Relaxed surfaces of Sn2O3 (R-3)

Miller indices refer to the conventional cell with roughly a = 5.4 Å, c = 19.5 Å. A slab's termination, or an adsorbate's site, needn't be the most stable one. Unless it was free, the lattice is the bulk crystal's, which may come from another functional.

A (0001) slab (12 O and 8 Sn atoms), relaxed in r2SCAN:
20
Lattice="5.3287 0 0 -2.6644 4.6148 0 0 0 25.9075" pbc="T T F"
Sn 0 0 7.137
O -0.924 1.602 8.229
O 1.739 3.013 8.229
O -0.815 4.614 8.229
Sn 2.664 1.538 9.342
Sn 0 3.077 9.347
O 3.481 0.002 10.458
O 0.926 1.6 10.458
O 3.587 3.013 10.458
Sn 0 0 11.552
Sn 0 3.077 14.356
O 1.742 0.063 15.449
O 4.403 1.477 15.449
O 1.848 3.075 15.449
Sn 0 0 16.561
Sn 2.664 1.538 16.565
O 3.59 0.063 17.678
O 0.924 1.474 17.678
O 3.479 3.078 17.678
Sn 0 3.077 18.77
